Relaxed structures from a DFT study of these cases:
- the open step along [11-2] on the (111) surface of CoSi2; fluorite structure, unreconstructed, terrace ending in a whole Si-Co-Si layer, one layer high, from the vicinal (153) surface with terraces 5.6 Å wide
- the (153) surface of CoSi2; fluorite structure, unreconstructed, terrace ending in a whole Si-Co-Si layer, vicinal to (111)

They can include metastable forms, forms that only their symmetry keeps from distorting, and reference structures, such as a clean host or a free molecule. Many lattices were held, and may come from another functional.

A slab (17 Co and 36 Si atoms), relaxed in PBEsol:
53
Lattice="6.5076 0 0 1.0846 6.4165 0 0 0 27.7" pbc="T T F"
Si 1.142 6.363 6.209
Si 2.263 4.058 6.546
Co 3.286 6.032 6.692
Si 3.239 1.639 6.933
Si 5.451 5.651 7.308
Co 5.427 1.328 7.5
Si 6.495 3.325 7.715
Si 1.116 0.922 8.253
Co 2.138 2.947 8.496
Si 3.258 4.961 8.71
Si 4.33 2.567 9.125
Co 5.431 4.583 9.35
Si 5.414 0.2 9.526
Si 1.072 4.23 10.048
Co 2.157 6.243 10.259
Si 2.165 1.832 10.499
Si 4.338 5.859 10.933
Co 4.338 1.451 11.134
Si 5.423 3.478 11.369
Si 6.501 1.1 11.834
Co 1.085 3.117 12.062
Si 2.168 5.139 12.276
Si 3.26 2.744 12.721
Co 4.34 4.757 12.951
Si 4.336 0.37 13.176
Si 6.507 4.403 13.624
Co 0 0 13.85
Si 1.085 2.013 14.076
Si 3.256 6.047 14.524
Co 3.252 1.659 14.749
Si 4.332 3.672 14.979
Si 5.424 1.278 15.424
Co 6.507 3.299 15.638
Si 1.091 5.316 15.866
Si 2.17 2.939 16.331
Co 3.254 4.965 16.566
Si 3.254 0.557 16.767
Si 5.427 4.585 17.201
Co 5.435 0.173 17.441
Si 6.521 2.187 17.652
Si 2.178 6.216 18.174
Co 2.161 1.834 18.35
Si 3.263 3.849 18.575
Si 4.334 1.456 18.99
Co 5.454 3.47 19.204
Si 6.476 5.494 19.447
Si 1.097 3.092 19.985
Co 2.165 5.088 20.2
Si 2.141 0.766 20.392
Si 4.353 4.777 20.767
Co 4.306 0.385 21.008
Si 5.33 2.358 21.154
Si 6.45 0.053 21.491

A slab (12 Co and 26 Si atoms), relaxed in PBEsol:
38
Lattice="6.5076 0 0 1.0846 6.4165 0 0 0 23.2" pbc="T T F"
Si 1.668 4.061 6.212
Si 2.779 1.74 6.553
Co 3.802 3.72 6.703
Si 4.848 5.75 6.933
Si 5.975 3.358 7.308
Co 7.041 5.443 7.506
Si 0.528 1.028 7.704
Si 2.73 5.037 8.255
Co 2.672 0.635 8.515
Si 3.786 2.654 8.719
Si 4.865 0.275 9.117
Co 5.968 2.286 9.341
Si 7.037 4.315 9.528
Si 1.604 1.931 10.045
Co 2.687 3.947 10.266
Si 3.782 5.948 10.515
Si 4.88 3.569 10.916
Co 5.964 5.582 11.119
Si 5.976 1.185 11.364
Si 1.616 5.232 11.836
Co 1.628 0.835 12.081
Si 2.712 2.847 12.284
Si 3.81 0.469 12.685
Co 4.905 2.469 12.934
Si 5.988 4.485 13.155
Si 0.555 2.102 13.672
Co 1.624 4.131 13.859
Si 2.727 6.141 14.083
Si 3.806 3.762 14.481
Co 4.92 5.782 14.685
Si 4.862 1.379 14.945
Si 7.065 5.388 15.496
Co 0.551 0.974 15.694
Si 1.617 3.058 15.892
Si 2.744 0.666 16.267
Co 3.79 2.697 16.497
Si 4.813 4.677 16.647
Si 5.925 2.356 16.988

A slab (18 Co and 36 Si atoms), relaxed in PBEsol:
54
Lattice="6.5076 0 0 1.0846 6.4165 0 0 0 27.7" pbc="T T F"
Si 0.571 3.212 6.112
Co 1.602 5.233 6.249
Si 1.585 0.88 6.491
Si 3.706 4.925 6.935
Co 3.789 0.464 7.064
Si 4.907 2.476 7.254
Si 5.964 0.111 7.772
Co 0.545 2.148 8.131
Si 1.611 4.163 8.243
Si 2.734 1.718 8.654
Co 3.799 3.751 8.858
Si 4.894 5.783 9.083
Si 5.933 3.406 9.628
Co 7.038 5.419 9.82
Si 0.544 0.992 10.061
Si 2.722 5.035 10.464
Co 2.731 0.627 10.68
Si 3.8 2.656 10.907
Si 4.883 0.278 11.403
Co 5.961 2.289 11.631
Si 7.046 4.31 11.832
Si 1.635 1.918 12.264
Co 2.718 3.934 12.48
Si 3.797 5.957 12.719
Si 4.879 3.574 13.19
Co 5.962 5.586 13.415
Si 5.96 1.191 13.644
Si 1.632 5.226 14.056
Co 1.63 0.83 14.285
Si 2.713 2.843 14.51
Si 3.795 0.459 14.981
Co 4.874 2.483 15.22
Si 5.958 4.499 15.436
Si 0.546 2.106 15.868
Co 1.631 4.128 16.069
Si 2.71 6.138 16.297
Si 3.792 3.761 16.793
Co 4.861 5.789 17.02
Si 4.87 1.382 17.236
Si 7.048 5.425 17.639
Co 0.554 0.998 17.88
Si 1.659 3.01 18.072
Si 2.699 0.634 18.617
Co 3.793 2.666 18.842
Si 4.858 4.699 19.046
Si 5.981 2.253 19.457
Co 7.048 4.268 19.569
Si 1.628 6.306 19.928
Si 2.686 3.941 20.446
Co 3.803 5.953 20.636
Si 3.886 1.491 20.765
Si 6.007 5.537 21.209
Co 5.99 1.184 21.451
Si 7.021 3.204 21.588

A slab (13 Co and 26 Si atoms), relaxed in PBEsol:
39
Lattice="6.5076 0 0 1.0846 6.4165 0 0 0 23.2" pbc="T T F"
Si 1.112 0.902 6.117
Co 2.152 2.925 6.246
Si 3.21 4.993 6.49
Si 4.254 2.624 6.943
Co 5.41 4.587 7.067
Si 5.448 0.178 7.249
Si 1.08 4.227 7.758
Co 2.174 6.256 8.14
Si 2.15 1.862 8.242
Si 4.361 5.837 8.657
Co 4.335 1.45 8.866
Si 5.426 3.491 9.088
Si 6.467 1.117 9.603
Co 1.06 3.121 9.803
Si 2.169 5.096 10.062
Si 3.254 2.739 10.46
Co 4.345 4.747 10.696
Si 4.333 0.364 10.921
Si 6.508 4.401 11.386
Co 0 0 11.6
Si 1.084 2.016 11.814
Si 3.259 6.052 12.279
Co 3.247 1.67 12.504
Si 4.339 3.678 12.74
Si 5.423 1.32 13.138
Co 6.532 3.296 13.397
Si 1.125 5.3 13.597
Si 2.166 2.926 14.112
Co 3.257 4.966 14.334
Si 3.231 0.579 14.543
Si 5.442 4.554 14.958
Co 5.418 0.16 15.06
Si 6.512 2.189 15.442
Si 2.144 6.239 15.951
Co 2.182 1.829 16.133
Si 3.338 3.792 16.257
Si 4.383 1.423 16.71
Co 5.44 3.491 16.954
Si 6.48 5.515 17.083

A slab (18 Co and 34 Si atoms), relaxed in PBEsol:
52
Lattice="6.5076 0 0 1.0846 6.4165 0 0 0 27.3" pbc="T T F"
Co 1.662 5.196 6.14
Si 1.644 0.704 6.432
Si 3.807 4.848 6.738
Co 3.83 0.419 6.914
Si 4.863 2.471 7.19
Si 5.972 0.065 7.598
Co 0.549 2.145 7.744
Si 1.623 4.117 8.072
Si 2.749 1.739 8.465
Co 3.789 3.761 8.759
Si 4.888 5.776 8.933
Si 5.969 3.399 9.381
Co 7.049 5.425 9.636
Si 0.54 1.032 9.775
Si 2.705 5.053 10.303
Co 2.701 0.652 10.478
Si 3.799 2.654 10.756
Si 4.871 0.287 11.193
Co 5.977 2.288 11.388
Si 7.053 4.307 11.638
Si 1.629 1.923 12.075
Co 2.715 3.94 12.319
Si 3.792 5.967 12.521
Si 4.891 3.575 12.97
Co 5.96 5.592 13.201
Si 5.971 1.192 13.419
Si 1.621 5.225 13.881
Co 1.632 0.824 14.099
Si 2.701 2.841 14.33
Si 3.8 0.45 14.779
Co 4.877 2.476 14.981
Si 5.963 4.493 15.225
Si 0.539 2.11 15.662
Co 1.616 4.129 15.912
Si 2.721 6.129 16.107
Si 3.793 3.763 16.544
Co 4.891 5.765 16.822
Si 4.887 1.364 16.997
Si 7.052 5.384 17.525
Co 0.544 0.992 17.664
Si 1.623 3.017 17.919
Si 2.704 0.641 18.367
Co 3.804 2.656 18.541
Si 4.844 4.678 18.835
Si 5.969 2.3 19.228
Co 7.043 4.271 19.556
Si 1.621 6.352 19.702
Si 2.729 3.946 20.11
Co 3.762 5.997 20.386
Si 3.785 1.569 20.562
Si 5.948 5.712 20.868
Co 5.93 1.22 21.16

A slab (13 Co and 24 Si atoms), relaxed in PBEsol:
37
Lattice="6.5076 0 0 1.0846 6.4165 0 0 0 22.8" pbc="T T F"
Co 2.2 2.87 6.14
Si 3.263 4.794 6.436
Si 4.348 2.52 6.73
Co 5.449 4.515 6.909
Si 5.398 0.153 7.18
Si 1.085 4.167 7.59
Co 2.167 6.237 7.753
Si 2.157 1.799 8.076
Si 4.372 5.844 8.451
Co 4.324 1.443 8.759
Si 5.42 3.459 8.927
Si 6.504 1.089 9.37
Co 1.071 3.117 9.633
Si 2.153 5.141 9.783
Si 3.245 2.746 10.293
Co 4.319 4.766 10.463
Si 4.337 0.355 10.76
Si 6.491 4.418 11.17
Co 0 0 11.4
Si 1.101 1.998 11.63
Si 3.255 6.062 12.04
Co 3.274 1.65 12.337
Si 4.347 3.671 12.507
Si 5.44 1.276 13.017
Co 6.521 3.299 13.167
Si 1.088 5.327 13.43
Si 2.172 2.958 13.873
Co 3.268 4.973 14.041
Si 3.221 0.572 14.349
Si 5.435 4.618 14.724
Co 5.425 0.18 15.047
Si 6.507 2.25 15.21
Si 2.194 6.264 15.62
Co 2.143 1.902 15.891
Si 3.244 3.897 16.07
Si 4.329 1.623 16.364
Co 5.393 3.547 16.66
